Relaxed structures: Ca(111) on KCl(001) (rock salt structure)

The metal film is strained to fit the substrate, and the learned potential PET-MAD placed it. DFT then relaxed the substrate's upper half and the film's two nearest planes, with the rest of the film rigid.

The strained film alone (24 Ca atoms), relaxed in r2SCAN+rVV10:
24
Lattice="4.4089 4.4089 0 -8.8178 8.8178 0 0 0 30.3818" pbc="T T F"
Ca -5.174 5.199 15.3
Ca -8.129 8.154 15.298
Ca -4.448 8.88 15.328
Ca -2.24 2.271 15.417
Ca 1.415 3.022 15.478
Ca -1.489 5.926 15.483
Ca 3.562 5.111 18.487
Ca -3.084 7.339 18.512
Ca 0.598 8.075 18.488
Ca -5.992 10.247 18.511
Ca -2.333 10.999 18.46
Ca -0.124 4.388 18.577
Ca 1.041 2.618 21.701
Ca -1.898 5.557 21.701
Ca 1.776 6.292 21.701
Ca -4.838 8.496 21.701
Ca -1.164 9.231 21.701
Ca -4.103 12.17 21.701
Ca -1.164 3.353 24.904
Ca 2.51 4.087 24.904
Ca -4.103 6.292 24.904
Ca -0.429 7.027 24.904
Ca -7.042 9.231 24.904
Ca -3.368 9.966 24.904

The substrate's slab alone (12 Cl and 12 K atoms), relaxed in r2SCAN+rVV10:
24
Lattice="4.4089 4.4089 0 -8.8178 8.8178 0 0 0 30.3818" pbc="T T F"
Cl 0 0 5.5
K -2.203 2.204 5.518
K 2.206 2.204 5.518
Cl -4.409 4.409 5.5
Cl 0 4.409 5.5
K -6.612 6.613 5.518
K -2.203 6.613 5.518
Cl -4.409 8.818 5.5
K 0 0 8.635
Cl -2.204 2.204 8.635
Cl 2.205 2.204 8.635
K -4.409 4.409 8.635
K 0 4.409 8.635
Cl -6.613 6.613 8.635
Cl -2.204 6.613 8.635
K -4.409 8.818 8.635
K -2.205 2.204 11.749
K 2.204 2.204 11.749
K -6.614 6.613 11.749
K -2.205 6.613 11.749
Cl 0 0 11.773
Cl -4.409 4.409 11.773
Cl 0 4.409 11.773
Cl -4.409 8.818 11.773

The strained film alone (24 Ca atoms), relaxed in r2SCAN+rVV10:
24
Lattice="4.4089 4.4089 0 -8.8178 8.8178 0 0 0 30.3818" pbc="T T F"
Ca 1.219 2.805 14.008
Ca -1.72 5.745 14.008
Ca 1.954 6.479 14.008
Ca -4.659 8.684 14.008
Ca -0.985 9.419 14.008
Ca -3.924 12.358 14.008
Ca -0.504 4.024 17.119
Ca 3.17 4.759 17.119
Ca -3.443 6.963 17.119
Ca 0.231 7.698 17.119
Ca -6.383 9.902 17.119
Ca -2.709 10.637 17.119
Ca 0.534 2.109 20.324
Ca -2.406 5.049 20.324
Ca 1.268 5.783 20.324
Ca -5.345 7.988 20.324
Ca -1.671 8.723 20.324
Ca -4.61 11.662 20.324
Ca -1.671 2.844 23.527
Ca 2.003 3.579 23.527
Ca -4.61 5.783 23.527
Ca -0.936 6.518 23.527
Ca -7.55 8.723 23.527
Ca -3.875 9.457 23.527
